Relaxed point defects in InSc3O10Ba6S4Cu4 (Amm2)

Each is one defect in a periodic cell, named by the atoms that it adds and removes. Nearby atoms may have rearranged, and its site needn't be the most stable one. Unless it was free, the lattice is the bulk crystal's, which may come from another functional.

O in place of one Cu atom (Ba24Cu15In4O41S16Sc12, charge -2, atomic moments summing to 0.8 μB), loosely relaxed in r2SCAN:
112
Lattice="0 -11.7375 0 -11.7375 0 0 -5.8687 2.9344 -13.6536" pbc="T T T"
Ba -14.671 -8.778 -13.634
Ba -8.769 -8.789 -13.649
Ba -17.585 -5.877 -13.65
Ba -17.589 0.033 -13.625
In -5.852 -8.783 -11.659
Sc -14.628 -5.827 -11.704
Sc -8.805 -5.835 -11.705
Sc -14.643 0.006 -11.679
Sc -8.8 -0.006 -11.689
In -11.719 -8.782 -11.56
O -16.062 -7.255 -11.619
O -7.378 -7.265 -11.608
In -11.719 -2.918 -11.603
O -16.07 1.431 -11.565
In -5.858 -2.917 -11.546
O -7.375 1.426 -11.543
O -13.219 -7.294 -11.316
O -10.217 -7.299 -11.319
O -16.095 -4.409 -11.335
O -13.2 -4.392 -11.337
O -10.237 -4.4 -11.326
O -7.338 -4.426 -11.314
O -16.108 -1.413 -11.316
O -13.203 -1.432 -11.339
O -10.24 -1.435 -11.333
O -7.342 -1.417 -11.292
O -13.225 1.472 -11.322
O -10.225 1.457 -11.334
Ba -14.811 -8.763 -9.608
Ba -8.624 -8.776 -9.632
O -5.795 -8.701 -9.563
Ba -5.838 -5.996 -9.619
Ba -11.721 -5.858 -9.592
Ba -14.665 -2.917 -9.594
Ba -8.783 -2.936 -9.601
Ba -11.737 0.028 -9.609
Ba -5.849 0.191 -9.613
S -11.721 -8.792 -8.091
S -11.73 -2.913 -8.095
S -5.857 -2.909 -8.089
S -8.867 -0.053 -8.071
S -8.785 -5.874 -8.04
S -14.626 -5.809 -8.047
S -14.671 0.03 -8.047
S -6.028 -8.96 -7.295
Cu -4.477 -4.488 -6.852
Cu -13.154 -10.232 -6.771
Cu -10.26 -10.206 -6.789
Cu -13.297 -7.382 -6.844
Cu -10.237 -7.388 -6.775
Cu -13.19 -4.363 -6.83
Cu -10.272 -4.362 -6.798
Cu -7.298 -4.36 -6.776
Cu -10.322 -1.507 -6.777
Cu -13.176 -1.436 -6.78
Cu -7.264 -1.427 -6.792
Cu -4.42 -1.427 -6.782
Cu -7.566 1.273 -6.77
Cu -4.193 -10.204 -6.728
Cu -7.287 -7.136 -6.745
S -11.716 -5.855 -5.57
S -2.917 -2.905 -5.554
S -8.808 -2.902 -5.542
S -11.711 -0.004 -5.513
S -8.895 -8.801 -5.401
S -2.784 -8.849 -5.409
S -5.92 -5.725 -5.413
S -5.854 -0.08 -5.42
Ba -5.841 -8.779 -4.07
Ba -2.939 -5.876 -4.086
Ba -11.728 -8.787 -3.966
Ba -8.814 -5.833 -3.997
Ba -11.73 -2.943 -3.994
Ba -5.86 -2.918 -3.988
Ba -8.796 -0.008 -3.967
Ba -2.911 -0.004 -3.98
O -4.39 -10.255 -2.289
O -7.31 -10.247 -2.296
O -7.323 -7.318 -2.327
O -4.389 -7.32 -2.33
O -1.465 -7.31 -2.278
O -10.264 -4.388 -2.266
O -7.334 -4.386 -2.26
O -4.381 -4.396 -2.302
O -1.47 -4.409 -2.317
O -10.252 -1.473 -2.296
O -1.456 -1.48 -2.298
O -10.247 -10.261 -2.246
O -1.458 -10.264 -2.238
O -10.257 -7.31 -2.242
O -7.325 -1.46 -2.248
O -4.385 -1.466 -2.241
Sc -8.778 -8.783 -2.026
Sc -2.925 -8.787 -2.033
Sc -11.736 -5.854 -1.968
Sc -5.857 -5.856 -2.041
Sc -8.79 -2.927 -1.99
Sc -2.92 -2.94 -2.009
Sc -11.722 -0.002 -2.021
Sc -5.853 0.016 -1.992
Ba -5.852 -8.791 -0.062
O -5.846 -5.866 -0.062
Ba -2.926 -5.862 -0.063
O -11.727 -0.035 -0.092
O -5.859 -11.708 -0.02
O -8.699 -8.72 -0.04
O -2.993 -8.716 -0.042
Ba -8.791 -5.856 -0.029
O -0.013 -5.839 -0.004
O -8.744 -2.971 -0.013
O -2.952 -2.995 -0.026
Ba -5.853 -2.911 -0.036

O in place of one Sc atom (Ba24Cu16In4O41S16Sc11, charge -1), loosely relaxed in r2SCAN:
112
Lattice="0 -11.7375 0 -11.7375 0 0 -5.8687 2.9344 -13.6536" pbc="T T T"
Ba -8.753 -3.162 -13.574
O -8.867 0.008 -13.624
Ba -8.751 -8.576 -13.545
Ba -6.126 -5.869 -13.454
Sc -14.642 -5.867 -11.676
Sc -14.705 -0.002 -11.692
In -5.821 -8.854 -11.609
In -11.829 -8.838 -11.586
O -10.262 -4.641 -11.597
In -11.829 -2.899 -11.596
In -5.82 -2.883 -11.618
Sc -8.811 0.003 -11.646
O -10.256 -7.085 -11.541
O -7.253 -7.428 -11.399
O -16.035 -7.322 -11.386
O -16.037 -4.415 -11.384
O -7.253 -4.309 -11.417
O -13.272 -1.422 -11.358
O -7.385 -1.402 -11.353
O -13.272 1.421 -11.363
O -13.172 -7.31 -11.255
O -13.174 -4.426 -11.251
O -10.266 -1.547 -11.319
O -16.124 -1.423 -11.305
O -16.123 1.423 -11.309
O -7.386 1.406 -11.344
O -10.262 1.56 -11.309
O -9.571 -5.842 -11.101
Ba -5.992 -5.864 -9.753
Ba -8.738 -8.66 -9.68
Ba -8.737 -3.081 -9.704
Ba -14.704 -8.8 -9.59
Ba -14.705 -2.939 -9.591
Ba -11.761 0 -9.602
Ba -5.901 0.001 -9.597
Ba -11.746 -5.869 -9.521
S -8.83 -0.007 -8.161
S -11.738 -8.805 -8.131
S -14.69 -5.87 -8.081
S -11.727 -2.938 -8.131
S -5.882 -2.924 -8.064
S -14.66 -0.001 -8.101
S -5.872 -8.816 -8.038
S -8.8 -5.866 -7.895
Cu -10.238 -10.235 -6.861
Cu -4.484 -4.473 -6.855
Cu -10.221 -1.511 -6.859
Cu -13.216 -10.247 -6.787
Cu -13.211 -7.377 -6.796
Cu -10.314 -7.41 -6.779
Cu -7.243 -7.314 -6.824
Cu -4.456 -7.26 -6.813
Cu -13.209 -4.368 -6.793
Cu -7.27 -4.389 -6.794
Cu -10.279 -4.309 -6.802
Cu -13.207 -1.476 -6.82
Cu -7.421 -1.474 -6.85
Cu -4.401 -1.428 -6.796
Cu -7.431 1.445 -6.836
Cu -4.383 1.414 -6.799
S -2.942 -8.803 -5.566
S -11.76 -5.865 -5.575
S -2.947 -2.934 -5.599
S -11.721 -0.007 -5.622
S -5.899 -0.009 -5.582
S -8.808 -8.816 -5.541
S -5.861 -5.857 -5.461
S -8.801 -2.918 -5.508
Ba -11.708 -8.811 -3.979
Ba -5.89 -8.817 -4.037
Ba -8.799 -5.87 -4.04
Ba -2.931 -5.837 -3.996
Ba -11.751 -2.929 -4.007
Ba -5.876 -2.926 -4.012
Ba -8.797 -0.005 -4.011
Ba -2.935 -0.035 -3.996
O -4.425 -10.29 -2.376
O -1.445 -10.305 -2.373
O -4.422 -7.329 -2.363
O -1.445 -7.312 -2.359
O -10.237 -10.291 -2.292
O -7.335 -10.283 -2.293
O -10.232 -7.321 -2.305
O -7.338 -7.333 -2.306
O -10.263 -4.401 -2.347
O -7.338 -4.4 -2.261
O -4.42 -4.378 -2.291
O -1.464 -4.38 -2.272
O -10.267 -1.473 -2.327
O -4.421 -1.49 -2.301
O -1.466 -1.489 -2.283
O -7.335 -1.473 -2.249
Sc -2.918 -8.809 -2.131
Sc -8.804 -8.805 -1.984
Sc -11.732 -5.874 -2.025
Sc -5.852 -5.878 -2.013
Sc -8.821 -2.94 -2.019
Sc -11.737 -0.001 -2.011
Sc -5.851 0 -1.995
Sc -2.947 -2.936 -1.949
O -2.921 -8.815 -0.241
Ba -8.84 -11.705 -0.079
Ba -5.748 -8.804 -0.111
Ba -8.835 -5.905 -0.092
O -11.672 -5.809 -0.071
Ba -5.869 -2.943 -0.088
O -11.685 -0.06 -0.061
O -5.835 -11.694 -0.013
O -8.709 -8.801 -0.003
O -5.848 -5.91 -0.024
O -8.861 -2.942 -0.027
Ba -0.065 -2.936 -0.048

O in place of one Sc atom (Ba24Cu16In4O41S16Sc11, charge -3), loosely relaxed in r2SCAN:
112
Lattice="0 -11.7375 0 -11.7375 0 0 -5.8687 2.9344 -13.6536" pbc="T T T"
Ba -14.717 -8.795 -13.63
Ba -8.752 -8.797 -13.631
O -14.607 -5.935 -13.61
O -8.878 -5.939 -13.61
Ba -11.74 -5.816 -13.626
O -5.866 -2.932 -13.554
Ba -11.735 -0.054 -13.627
O -14.604 0.08 -13.614
O -8.862 0.074 -13.616
In -11.738 -8.805 -11.583
In -5.871 -8.807 -11.626
Sc -14.677 -5.867 -11.633
Sc -8.803 -5.867 -11.635
In -11.739 -2.93 -11.61
Sc -14.673 0.005 -11.644
Sc -8.8 0.002 -11.644
In -5.868 -2.93 -11.517
O -16.101 -7.338 -11.314
O -13.228 -7.32 -11.299
O -10.25 -7.319 -11.294
O -7.38 -7.339 -11.315
O -16.104 -4.437 -11.266
O -13.208 -4.443 -11.311
O -10.27 -4.444 -11.306
O -7.372 -4.437 -11.271
O -16.102 -1.422 -11.26
O -13.209 -1.418 -11.312
O -10.265 -1.42 -11.314
O -7.369 -1.423 -11.257
O -13.228 1.448 -11.292
O -10.247 1.448 -11.301
O -16.1 1.464 -11.297
O -7.375 1.462 -11.296
Ba -14.693 -8.815 -9.598
Ba -8.786 -8.819 -9.598
Ba -11.741 -5.868 -9.614
Ba -5.87 -5.899 -9.629
Ba -14.657 -2.921 -9.635
Ba -8.819 -2.918 -9.635
Ba -11.736 -0.002 -9.592
Ba -5.87 0.031 -9.616
S -14.693 -5.866 -8.166
S -8.795 -5.874 -8.163
S -11.74 -8.815 -8.146
S -5.872 -2.956 -8.071
S -11.737 -2.925 -8.146
S -5.872 -8.787 -8.022
S -14.65 -0.003 -8.038
S -8.825 -0.005 -8.041
Cu -13.143 -10.216 -6.762
Cu -10.341 -10.226 -6.772
Cu -13.306 -7.393 -6.85
Cu -10.17 -7.427 -6.832
Cu -7.385 -7.246 -6.77
Cu -4.356 -7.244 -6.756
Cu -7.393 -4.478 -6.77
Cu -4.365 -4.466 -6.783
Cu -13.301 -4.33 -6.838
Cu -10.166 -4.323 -6.85
Cu -13.127 -1.517 -6.78
Cu -10.34 -1.523 -6.76
Cu -7.32 -1.464 -6.838
Cu -4.419 -1.472 -6.814
Cu -7.331 1.428 -6.8
Cu -4.408 1.446 -6.809
S -11.728 -5.871 -5.982
S -8.797 -8.805 -5.559
S -2.93 -8.792 -5.56
S -8.801 -2.937 -5.561
S -2.935 -2.938 -5.567
S -5.864 -0.009 -5.552
S -5.871 -5.86 -5.532
S -11.737 0.003 -5.531
O -11.734 -5.872 -4.345
Ba -5.869 -8.781 -4.009
Ba -5.862 -2.958 -4.007
Ba -8.821 0.002 -4.01
Ba -2.909 -0.005 -4.012
Ba -11.731 -8.614 -3.832
Ba -8.99 -5.873 -3.836
Ba -2.743 -5.867 -3.843
Ba -11.736 -3.123 -3.85
O -7.304 -10.299 -2.358
O -4.429 -10.302 -2.368
O -7.302 -1.437 -2.369
O -4.428 -1.437 -2.36
O -10.246 -10.299 -2.285
O -1.487 -10.3 -2.286
O -7.306 -7.356 -2.285
O -4.426 -7.355 -2.287
O -7.304 -4.38 -2.284
O -4.423 -4.382 -2.281
O -10.246 -1.44 -2.294
O -1.482 -1.442 -2.297
O -10.122 -7.48 -2.16
O -1.615 -7.482 -2.162
O -10.12 -4.25 -2.165
O -1.61 -4.254 -2.166
Sc -8.746 -8.858 -1.957
Sc -2.99 -8.86 -1.957
Sc -5.866 -5.869 -1.99
Sc -8.742 -2.875 -1.959
Sc -2.985 -2.875 -1.962
Sc -11.734 -0.001 -1.998
Sc -5.867 -0.001 -1.999
Ba -11.741 -8.542 -0.217
Ba -9.061 -5.866 -0.214
Ba -2.668 -5.871 -0.21
Ba -11.734 -3.199 -0.215
O -5.865 -5.87 -0.034
O -11.735 -0.018 -0.043
O -5.867 -0.003 -0.023

O in place of one Sc atom (Ba24Cu16In4O41S16Sc11, charge -5), loosely relaxed in r2SCAN:
112
Lattice="0 -11.7375 0 -11.7375 0 0 -5.8687 2.9344 -13.6536" pbc="T T T"
O -9.07 -6.068 -13.565
Ba -14.709 -3.015 -13.627
Ba -5.958 -0.032 -13.633
O -7.324 -4.391 -12.746
Sc -8.84 -0.029 -11.753
In -5.885 -8.798 -11.655
Sc -14.706 -5.904 -11.737
Sc -8.592 -5.639 -11.695
In -6.075 -3.13 -11.686
In -11.735 -2.948 -11.671
Sc -14.733 -0.059 -11.703
In -11.719 -8.786 -11.616
O -13.257 -7.344 -11.351
O -7.304 -7.282 -11.352
O -16.124 -4.468 -11.36
O -13.253 -4.433 -11.417
O -13.27 -1.475 -11.375
O -10.341 -1.382 -11.367
O -7.406 -1.442 -11.357
O -16.145 1.404 -11.363
O -13.257 1.416 -11.408
O -7.368 1.419 -11.412
O -16.062 -7.4 -11.345
O -10.224 -4.353 -11.302
O -16.168 -1.491 -11.303
O -10.275 1.417 -11.346
O -10.255 -7.317 -11.245
O -7.363 -4.404 -10.319
Ba -14.678 -8.84 -9.654
Ba -8.794 -8.77 -9.717
Ba -11.704 -5.857 -9.711
Ba -14.739 -2.975 -9.68
Ba -5.914 -0.066 -9.68
Ba -11.773 -0.009 -9.672
Ba -5.783 -5.966 -9.52
Ba -8.92 -2.819 -9.513
S -11.754 -8.843 -8.172
S -14.675 -0.02 -8.18
S -5.871 -8.883 -8.116
S -14.632 -5.9 -8.118
S -11.833 -2.929 -8.066
S -8.835 0.066 -8.06
S -8.865 -5.972 -7.93
S -5.796 -2.884 -7.912
Cu -13.125 -7.348 -6.877
Cu -4.414 1.35 -6.852
Cu -13.198 1.412 -6.853
Cu -10.308 -10.194 -6.83
Cu -7.335 -10.237 -6.8
Cu -10.36 -7.456 -6.842
Cu -7.306 -7.493 -6.788
Cu -4.452 -7.365 -6.778
Cu -4.282 -4.46 -6.789
Cu -13.29 -4.434 -6.817
Cu -10.353 -4.408 -6.845
Cu -7.38 -4.403 -6.838
Cu -13.309 -1.435 -6.818
Cu -10.357 -1.423 -6.795
Cu -7.343 -1.386 -6.822
Cu -4.317 -1.39 -6.803
S -2.937 -8.833 -5.736
S -11.784 -5.884 -5.58
S -5.869 -5.894 -5.61
S -8.846 -2.907 -5.643
S -11.774 0.014 -5.588
S -8.829 -8.85 -5.496
S -2.931 -2.925 -5.501
S -5.877 0.023 -5.536
Ba -8.824 -5.917 -4.11
Ba -11.789 -2.94 -4.072
Ba -5.882 -2.935 -4.093
Ba -11.887 -8.805 -3.95
Ba -2.935 -6.007 -3.967
Ba -8.814 -0.009 -4.047
Ba -5.75 -8.83 -3.92
Ba -2.955 0.127 -3.907
O -10.245 -4.38 -2.574
O -7.396 -4.384 -2.461
O -10.247 -10.317 -2.401
O -7.394 -7.349 -2.355
O -4.576 -7.202 -2.382
O -1.323 -7.187 -2.355
O -4.455 -4.368 -2.424
O -10.259 -1.522 -2.418
O -7.39 -1.523 -2.362
O -4.557 -10.423 -2.325
O -1.344 -10.431 -2.338
O -7.389 -10.311 -2.312
O -10.244 -7.343 -2.343
O -1.477 -4.366 -2.334
O -4.448 -1.514 -2.347
O -1.482 -1.514 -2.333
Sc -8.819 -8.826 -2.055
Sc -5.959 -5.832 -2.084
Sc -8.842 -2.974 -2.059
Sc -2.969 -2.942 -2.059
Sc -11.711 -0.082 -2.051
Sc -11.674 -5.799 -2.033
Sc -5.924 -0.058 -2.025
Ba -0.191 -8.886 -0.412
Ba -3.027 -6.101 -0.448
Ba -2.963 -11.462 -0.215
Ba -5.653 -8.823 -0.236
O -8.86 -8.869 -0.059
O -5.942 -5.794 -0.101
O -11.417 -5.548 -0.108
O -3.015 -2.977 -0.069
O -11.645 -0.069 -0.079
O -8.863 -3 -0.045
Ba -5.864 -2.936 -0.032
O -5.922 -0.07 -0.046
Ba -8.804 0.002 -0.023

O in place of one In atom (Ba24Cu16In3O41S16Sc12, charge -3), loosely relaxed in r2SCAN:
112
Lattice="0 -11.7375 0 -11.7375 0 0 -5.8687 2.9344 -13.6536" pbc="T T T"
Ba -14.91 -8.806 -13.493
Ba -8.562 -8.799 -13.498
Ba -5.873 -6.107 -13.5
Ba -5.864 0.243 -13.491
Sc -14.634 -5.828 -11.716
Sc -8.853 -5.823 -11.718
Sc -14.629 -0.046 -11.714
Sc -8.845 -0.042 -11.715
In -11.741 -8.804 -11.624
In -11.741 -2.934 -11.602
In -5.872 -2.934 -11.614
O -16.011 -7.206 -11.52
O -7.476 -7.202 -11.519
O -16.006 1.333 -11.515
O -7.468 1.336 -11.517
O -13.205 -7.298 -11.376
O -10.279 -7.295 -11.374
O -16.104 -4.4 -11.372
O -7.38 -4.398 -11.372
O -16.102 -1.47 -11.368
O -7.374 -1.467 -11.366
O -13.202 1.426 -11.373
O -10.274 1.43 -11.378
O -13.208 -4.401 -11.292
O -10.277 -4.398 -11.286
O -13.204 -1.471 -11.283
O -10.272 -1.468 -11.293
Ba -14.882 -8.801 -9.832
Ba -8.601 -8.811 -9.828
Ba -5.868 -6.079 -9.831
Ba -5.87 0.209 -9.824
Ba -11.742 -5.888 -9.621
Ba -14.695 -2.933 -9.619
Ba -8.785 -2.933 -9.619
Ba -11.737 0.021 -9.628
O -5.872 -8.804 -9.301
S -11.739 -8.813 -8.115
S -14.682 -5.883 -8.088
S -8.805 -5.884 -8.1
S -11.738 -2.925 -8.105
S -5.872 -2.938 -8.11
S -14.681 0.011 -8.097
S -8.794 0.007 -8.094
S -5.873 -8.805 -7.666
Cu -13.271 -10.207 -6.859
Cu -10.211 -10.203 -6.877
Cu -13.268 -7.448 -6.877
Cu -10.217 -7.443 -6.874
Cu -7.274 -4.496 -6.878
Cu -4.53 -4.513 -6.93
Cu -7.216 -1.371 -6.883
Cu -4.476 -1.405 -6.861
Cu -7.446 -7.268 -6.805
Cu -4.306 -7.279 -6.796
Cu -13.19 -4.369 -6.797
Cu -10.275 -4.369 -6.818
Cu -13.185 -1.463 -6.812
Cu -10.294 -1.47 -6.796
Cu -7.443 1.391 -6.793
Cu -4.307 1.39 -6.804
S -11.736 -5.884 -5.626
S -8.778 -2.927 -5.614
S -2.95 -2.926 -5.612
S -11.736 0.024 -5.585
S -8.814 -8.804 -5.475
S -2.92 -8.805 -5.47
S -5.875 -5.869 -5.486
S -5.862 0.003 -5.483
Ba -11.733 -8.78 -4.001
Ba -5.869 -8.796 -4.014
Ba -8.816 -5.853 -4.032
Ba -2.92 -5.844 -4.038
Ba -11.733 -2.955 -4.012
Ba -5.861 -2.938 -4.048
Ba -8.792 -0.017 -3.995
Ba -2.935 -0.018 -3.994
O -10.249 -10.254 -2.354
O -1.482 -10.251 -2.35
O -10.249 -4.413 -2.35
O -7.33 -4.403 -2.35
O -1.479 -4.412 -2.355
O -10.25 -1.489 -2.36
O -1.476 -1.49 -2.363
O -7.319 -10.251 -2.339
O -4.414 -10.249 -2.344
O -10.25 -7.312 -2.339
O -7.331 -7.325 -2.34
O -4.401 -7.324 -2.347
O -1.485 -7.309 -2.345
O -4.399 -4.403 -2.345
O -7.315 -1.492 -2.346
O -4.411 -1.491 -2.343
Sc -11.735 0.002 -2.099
Sc -8.802 -8.8 -2.031
Sc -2.93 -8.799 -2.032
Sc -11.735 -5.865 -1.995
Sc -5.864 -5.864 -2.022
Sc -8.797 -2.935 -2.021
Sc -2.929 -2.935 -2.024
Sc -5.863 -0.003 -2.007
O -11.735 -0.001 -0.209
Ba -5.869 -8.855 -0.061
O -8.738 -8.732 -0.059
O -3.007 -8.724 -0.061
O -11.738 -5.86 -0.056
Ba -8.848 -5.871 -0.053
O -5.868 -5.864 -0.058
Ba -2.886 -5.87 -0.056
O -8.729 -3.01 -0.056
O -2.996 -3.006 -0.057
Ba -5.865 -2.881 -0.062
O -5.866 -0.002 -0.066

O in place of one In atom (Ba24Cu16In3O41S16Sc12, charge -5), relaxed in r2SCAN:
112
Lattice="0 -11.7375 0 -11.7375 0 0 -5.8687 2.9344 -13.6536" pbc="T T T"
Ba -14.89 -8.805 -13.499
Ba -8.572 -8.81 -13.542
Ba -5.869 -6.109 -13.545
Ba -5.863 0.227 -13.484
Sc -14.616 -5.813 -11.76
Sc -8.882 -5.798 -11.774
O -15.993 -7.176 -11.696
O -7.509 -7.168 -11.741
Sc -14.622 -0.052 -11.72
Sc -8.857 -0.067 -11.734
O -7.496 1.316 -11.692
In -11.751 -8.805 -11.605
In -11.737 -2.943 -11.59
In -5.876 -2.919 -11.588
O -15.991 1.324 -11.65
O -13.22 -7.298 -11.369
O -10.294 -7.282 -11.41
O -16.094 -4.386 -11.403
O -7.401 -4.38 -11.41
O -16.098 -1.461 -11.356
O -13.207 1.422 -11.363
O -10.286 1.412 -11.402
O -13.2 -1.478 -11.265
O -7.373 -1.452 -11.317
O -13.207 -4.399 -11.243
O -10.284 -4.398 -11.215
O -10.277 -1.478 -11.234
Ba -8.429 -8.777 -9.907
Ba -5.9 -6.241 -9.909
Ba -15.116 -8.782 -9.827
O -5.923 -8.737 -9.793
Ba -5.88 0.458 -9.821
Ba -11.751 -5.929 -9.615
Ba -14.725 -2.938 -9.617
Ba -8.755 -2.935 -9.598
Ba -11.739 0.047 -9.621
S -11.758 -8.79 -8.073
S -8.781 -5.899 -8.091
S -11.731 -2.948 -8.089
S -5.891 -2.887 -8.062
S -14.625 -0.03 -8.088
S -14.686 -5.887 -8.022
S -8.816 -0.001 -8.022
S -5.792 -8.912 -7.079
Cu -7.065 -1.102 -6.953
Cu -7.696 -10.124 -6.878
Cu -13.453 -7.556 -6.892
Cu -10.193 -7.401 -6.851
Cu -7.429 -7.271 -6.855
Cu -4.589 -7.002 -6.911
Cu -4.564 -4.411 -6.879
Cu -13.229 -10.232 -6.799
Cu -10.277 -10.131 -6.849
Cu -13.162 -4.372 -6.788
Cu -10.279 -4.435 -6.799
Cu -7.312 -4.441 -6.845
Cu -13.164 -1.498 -6.796
Cu -10.314 -1.509 -6.768
Cu -4.422 -1.371 -6.829
Cu -4.147 1.288 -6.708
S -11.737 -5.892 -5.591
S -8.833 -2.972 -5.572
S -2.929 -2.95 -5.574
S -11.728 -0.011 -5.533
S -5.923 -5.759 -5.387
S -2.811 -8.89 -5.324
S -8.922 -8.776 -5.348
S -5.779 -0.116 -5.323
Ba -2.928 -5.876 -4.067
Ba -11.739 -8.783 -3.971
Ba -5.859 -8.817 -4.041
Ba -8.823 -5.854 -4.023
Ba -11.731 -2.977 -3.996
Ba -5.873 -2.947 -4.033
Ba -8.777 -0.029 -4.01
Ba -2.917 -0.046 -3.944
O -7.332 -7.325 -2.355
O -4.403 -7.324 -2.382
O -4.401 -4.425 -2.363
O -1.491 -4.442 -2.368
O -10.236 -1.504 -2.375
O -10.24 -10.265 -2.338
O -7.317 -10.268 -2.334
O -4.41 -10.276 -2.305
O -1.474 -10.265 -2.278
O -10.256 -7.312 -2.292
O -1.485 -7.311 -2.311
O -10.257 -4.422 -2.323
O -7.334 -4.417 -2.328
O -7.321 -1.506 -2.324
O -4.409 -1.518 -2.273
O -1.473 -1.523 -2.321
Sc -8.791 -8.803 -2.063
Sc -2.941 -8.802 -2.073
Sc -11.715 -0.019 -2.095
Sc -11.741 -5.868 -1.983
Sc -5.866 -5.878 -2.04
Sc -2.938 -2.973 -2.026
Sc -8.794 -2.95 -2.026
Sc -5.868 -0.021 -2.013
O -11.708 -0.028 -0.223
Ba -5.874 -8.881 -0.108
O -8.659 -8.679 -0.098
O -3.102 -8.647 -0.111
Ba -8.859 -5.875 -0.063
O -5.853 -5.886 -0.058
Ba -2.886 -5.888 -0.084
O -8.688 -3.058 -0.066
O -3.052 -3.117 -0.072
Ba -5.869 -2.883 -0.057
O -5.903 -0.012 -0.062
O -11.754 -5.821 -0.043

O in place of one In atom (Ba24Cu16In3O41S16Sc12, charge -4, atomic moments summing to 0.8 μB), relaxed in r2SCAN:
112
Lattice="0 -11.7375 0 -11.7375 0 0 -5.8687 2.9344 -13.6536" pbc="T T T"
Ba -14.903 -8.804 -13.491
Ba -8.559 -8.808 -13.517
Ba -5.871 -6.116 -13.52
Ba -5.864 0.236 -13.485
Sc -14.628 -5.829 -11.739
Sc -8.862 -5.82 -11.743
Sc -8.844 -0.055 -11.724
Sc -14.628 -0.044 -11.719
In -11.745 -8.805 -11.615
O -16.011 -7.196 -11.602
O -7.483 -7.197 -11.625
In -11.738 -2.944 -11.601
In -5.873 -2.926 -11.595
O -16.003 1.335 -11.588
O -7.476 1.332 -11.603
O -13.218 -7.307 -11.365
O -10.28 -7.299 -11.387
O -16.105 -4.399 -11.388
O -7.385 -4.395 -11.39
O -16.103 -1.461 -11.361
O -13.207 1.428 -11.364
O -10.275 1.422 -11.393
O -13.21 -4.405 -11.266
O -13.202 -1.474 -11.284
O -10.272 -1.475 -11.263
O -7.368 -1.457 -11.328
O -10.277 -4.405 -11.246
Ba -8.517 -8.794 -9.853
Ba -5.888 -6.159 -9.856
Ba -14.997 -8.799 -9.816
Ba -5.867 0.331 -9.816
O -5.894 -8.775 -9.634
Ba -11.749 -5.921 -9.62
Ba -14.716 -2.938 -9.626
Ba -8.763 -2.937 -9.607
Ba -11.737 0.04 -9.626
S -11.753 -8.796 -8.089
S -8.791 -5.893 -8.094
S -11.739 -2.939 -8.098
S -5.888 -2.913 -8.084
S -14.642 -0.016 -8.095
S -14.683 -5.883 -8.046
S -8.812 -0.007 -8.041
S -5.822 -8.867 -7.387
Cu -7.098 -1.175 -6.954
Cu -7.642 -10.17 -6.854
Cu -13.423 -7.527 -6.909
Cu -10.239 -7.388 -6.854
Cu -4.55 -7.028 -6.873
Cu -4.536 -4.411 -6.882
Cu -13.24 -10.231 -6.808
Cu -10.271 -10.153 -6.846
Cu -7.442 -7.255 -6.814
Cu -13.169 -4.367 -6.791
Cu -10.284 -4.417 -6.804
Cu -7.318 -4.436 -6.844
Cu -13.184 -1.481 -6.816
Cu -10.316 -1.506 -6.774
Cu -4.424 -1.388 -6.849
Cu -4.212 1.322 -6.723
S -11.742 -5.887 -5.6
S -8.822 -2.96 -5.585
S -2.94 -2.946 -5.588
S -11.731 0 -5.552
S -2.859 -8.867 -5.388
S -8.889 -8.773 -5.399
S -5.919 -5.788 -5.412
S -5.799 -0.065 -5.395
Ba -5.862 -8.81 -4.07
Ba -2.927 -5.873 -4.053
Ba -11.743 -8.781 -3.976
Ba -8.826 -5.854 -4.018
Ba -11.732 -2.971 -3.992
Ba -5.871 -2.937 -4.035
Ba -8.782 -0.022 -4.003
Ba -2.927 -0.034 -3.955
O -7.312 -10.257 -2.352
O -7.331 -7.332 -2.352
O -4.406 -7.334 -2.372
O -4.402 -4.419 -2.352
O -1.49 -4.437 -2.362
O -10.241 -1.498 -2.368
O -10.245 -10.263 -2.345
O -4.416 -10.263 -2.33
O -1.476 -10.264 -2.299
O -10.254 -7.315 -2.302
O -1.489 -7.313 -2.316
O -10.255 -4.422 -2.321
O -7.333 -4.413 -2.328
O -7.319 -1.499 -2.333
O -4.411 -1.509 -2.292
O -1.474 -1.512 -2.33
Sc -8.793 -8.809 -2.054
Sc -2.939 -8.807 -2.056
Sc -11.721 -0.013 -2.088
Sc -11.741 -5.871 -1.983
Sc -5.866 -5.879 -2.041
Sc -2.932 -2.961 -2.026
Sc -8.796 -2.943 -2.028
Sc -5.867 -0.01 -2.015
O -11.717 -0.017 -0.206
Ba -5.873 -8.867 -0.102
O -8.695 -8.716 -0.081
O -3.06 -8.693 -0.084
Ba -8.854 -5.876 -0.06
O -5.856 -5.887 -0.064
Ba -2.89 -5.887 -0.068
O -3.019 -3.072 -0.064
O -8.71 -3.028 -0.063
Ba -5.867 -2.886 -0.065
O -5.894 -0.003 -0.064
O -11.753 -5.836 -0.042
